Relaxed surfaces of BeB9O16H3 (P1)

Miller indices refer to the conventional cell with roughly a = 10.4 Å, b = 4.2 Å, c = 4.6 Å, alpha = 90.0°, beta = 90.5°, gamma = 90.0°. A slab's termination, or an adsorbate's site, needn't be the most stable one. Unless it was free, the lattice is the bulk crystal's, which may come from another functional.

A (101) slab (27 B, 3 Be, 9 H and 48 O atoms), relaxed in r2SCAN with the first 29 atoms held:
87
Lattice="4.2166 0 0 -0.0952 11.4796 0 0 0 25.5689" pbc="T T F"
O 3.486 5.351 10.925
B 2.002 5.379 11.166
O 3.429 9.513 11.282
B 1.958 9.891 11.368
O 3.508 2.693 11.554
B 2.061 2.898 11.675
O 1.605 6.609 11.67
H 3.93 5.271 11.806
O 1.735 11.219 11.778
O 1.665 4.237 11.982
O 1.321 8.883 12.287
B 1.946 7.53 12.627
B 4.06 9.092 12.59
O 1.531 1.954 12.676
O 3.438 7.727 12.846
B 2.076 0.57 12.908
Be 4.178 2.122 12.902
O 3.497 0.716 13.24
O 3.77 5.503 13.554
H 1.759 4.557 13.694
O 3.813 9.9 13.683
B 4.075 6.854 13.877
O 3.69 3.12 14.041
O 1.322 7.17 13.968
B 4.038 11.202 14.101
O 1.39 0.109 14.21
B 4.095 4.459 14.471
H 3.047 2.712 14.644
O 1.372 4.414 14.599
H 3.588 2.382 6.073
O 3.244 3.285 6.131
B 2.276 3.363 7.063
O 3.491 0.66 7.17
O 3.436 7.683 7.259
O 1.756 4.567 7.442
B 2.291 0.968 7.626
O 1.712 2.217 7.649
B 2.164 7.966 7.589
O 1.629 9.19 7.7
O 1.362 6.86 8.018
Be 4.203 0.14 8.444
B 2.024 5.526 8.374
B 4.102 7.152 8.387
O 1.467 11.458 8.354
O 3.49 5.763 8.642
B 2.013 10.12 8.682
O 3.435 10.217 8.998
O 3.784 3.539 9.344
H 1.824 2.716 9.535
B 4.115 4.877 9.639
O 3.972 7.904 9.577
O 3.753 1.162 9.74
O 1.365 5.189 9.753
B 4.096 9.246 9.875
O 1.329 9.697 10.027
B 4.12 2.494 10.213
H 3.194 0.692 10.373
O 1.412 2.461 10.39
O 3.473 7.276 15.178
B 1.949 7.357 15.354
B 2.023 0.395 15.538
O 3.387 11.422 15.495
O 3.463 4.683 15.809
O 1.622 8.626 15.82
O 1.903 1.755 15.909
B 1.993 4.883 15.882
H 3.865 6.722 15.876
O 1.587 6.231 16.193
O 1.271 10.877 16.515
B 1.865 9.495 16.848
B 4.017 11.041 16.771
O 1.483 3.966 16.924
B 2.021 2.523 17.131
Be 4.14 4.134 17.175
O 3.383 9.685 17.163
O 3.439 2.742 17.549
O 3.777 0.417 17.822
B 0.041 1.672 17.917
B -0.044 8.791 17.891
O 1.244 9.095 18.108
O 1.314 1.972 18.236
O 3.629 7.596 18.283
O 3.717 5.243 18.408
H 2.742 5.361 18.467
B 0.136 6.468 18.602
H 1.801 7.32 18.995
O 1.371 6.456 19.131

A (100) slab (9 B, 1 Be, 3 H and 16 O atoms), relaxed in r2SCAN with the first 10 atoms held:
29
Lattice="4.2166 0 0 -0.0304 4.6482 0 0 0 22.546" pbc="T T F"
O 1.791 1.161 9.511
H 1.885 2.848 9.942
B 0.004 3.511 10.358
O 1.498 3.608 10.453
B 2.186 0.318 10.596
O 3.633 0.122 10.731
O 3.816 2.557 11.391
Be 0.087 1.104 11.817
O 1.657 0.828 11.873
H 3.172 2.932 12.015
O 3.476 3.387 6.766
B 2.211 3.115 7.147
O 1.65 1.908 7.258
O 1.414 4.215 7.631
B 4.147 3.967 7.875
O 3.578 0.688 8.021
B 2.101 0.893 8.125
H 4.017 1.437 8.497
O 3.898 3.132 9.03
B 2.208 0.43 13.218
O 3.622 0.839 13.24
O 2.017 3.671 13.431
O 1.511 1.387 14.205
B 0.041 1.171 14.513
B 2.138 2.789 14.558
O 3.616 2.518 14.926
B 0.207 3.588 15.443
O 3.975 0.193 15.489
O 1.477 3.237 15.72

A (201) slab (27 B, 3 Be, 9 H and 48 O atoms), relaxed in r2SCAN with the first 29 atoms held:
87
Lattice="4.2166 0 0 -0.1256 14.0841 0 0 0 22.8177" pbc="T T F"
O 1.292 13.491 10.146
O 3.74 11.777 10.249
B 4.045 13.162 10.153
O 3.494 3.97 10.317
B 2.023 4.356 10.286
O 1.799 5.745 10.28
O 1.501 8.128 10.474
Be -0.069 8.355 10.64
H 1.729 10.916 10.666
B 2.045 6.876 11.11
O 3.425 13.975 11.223
O 3.467 7.115 11.382
O 3.66 9.649 11.427
B 4.065 11.055 11.437
B 1.941 14.074 11.444
O 1.385 3.669 11.465
O 1.67 1.315 11.557
O 1.342 11.05 11.573
B 4.125 3.959 11.692
H 3.995 0.078 12.087
H 3.016 9.44 12.125
B 2.011 2.479 12.195
O 3.503 2.733 12.344
O 3.878 5.057 12.492
B 4.103 6.424 12.502
O 1.36 6.826 12.49
O 3.447 11.627 12.618
O 1.605 13.229 12.565
B 2 11.859 12.672
O 3.657 8.816 6.809
O 1.299 10.308 6.8
B -0.001 10.041 6.946
O 3.497 1.027 7.014
O 1.752 2.67 6.972
O 1.651 5.065 7.088
H 1.713 8.336 7.219
B 2.24 1.466 7.26
Be 0.209 5.21 7.406
H 2.693 6.245 7.403
O 3.414 11.084 7.446
O 3.663 6.545 7.467
B 2.128 3.875 7.646
H 3.948 11.852 7.761
O 3.576 3.989 7.945
B 4.037 7.892 7.853
B 1.944 10.944 7.945
O 1.424 0.545 8.018
O 1.332 7.937 8.031
O 1.503 12.277 8.12
B 4.158 0.893 8.254
B 1.913 13.437 8.759
O 3.404 13.671 8.904
B 4.184 3.299 9.094
O 1.422 3.711 9.11
O 3.46 8.311 9.136
O 1.812 10.092 9.118
O 3.984 1.925 9.177
B 2.05 8.693 9.225
B 4.129 2.272 13.618
O 1.37 2.602 13.618
B 2.005 7.523 13.638
O 1.833 8.897 13.602
O 3.463 7.108 13.709
O 3.838 0.902 13.828
O 1.471 11.271 13.92
Be -0.099 11.497 14.064
H 1.689 13.791 14.316
B 1.99 9.984 14.55
O 3.487 3.151 14.682
B 2.014 3.149 14.947
H 3.972 3.977 14.925
O 1.333 6.77 14.876
O 3.422 10.258 14.869
O 3.647 12.812 14.893
B 4.157 0.156 15.006
B 4.019 6.963 15.113
O 1.451 0.068 15.181
O 1.488 4.436 15.191
B 2.09 5.628 15.288
O 3.385 5.784 15.641
B 0.021 9.343 15.552
H 3.247 12.54 15.725
O 1.288 9.758 15.772
B 2.27 1.049 15.877
O 3.771 8.116 15.863
O 1.721 2.255 16.014
O 3.523 0.671 16.184
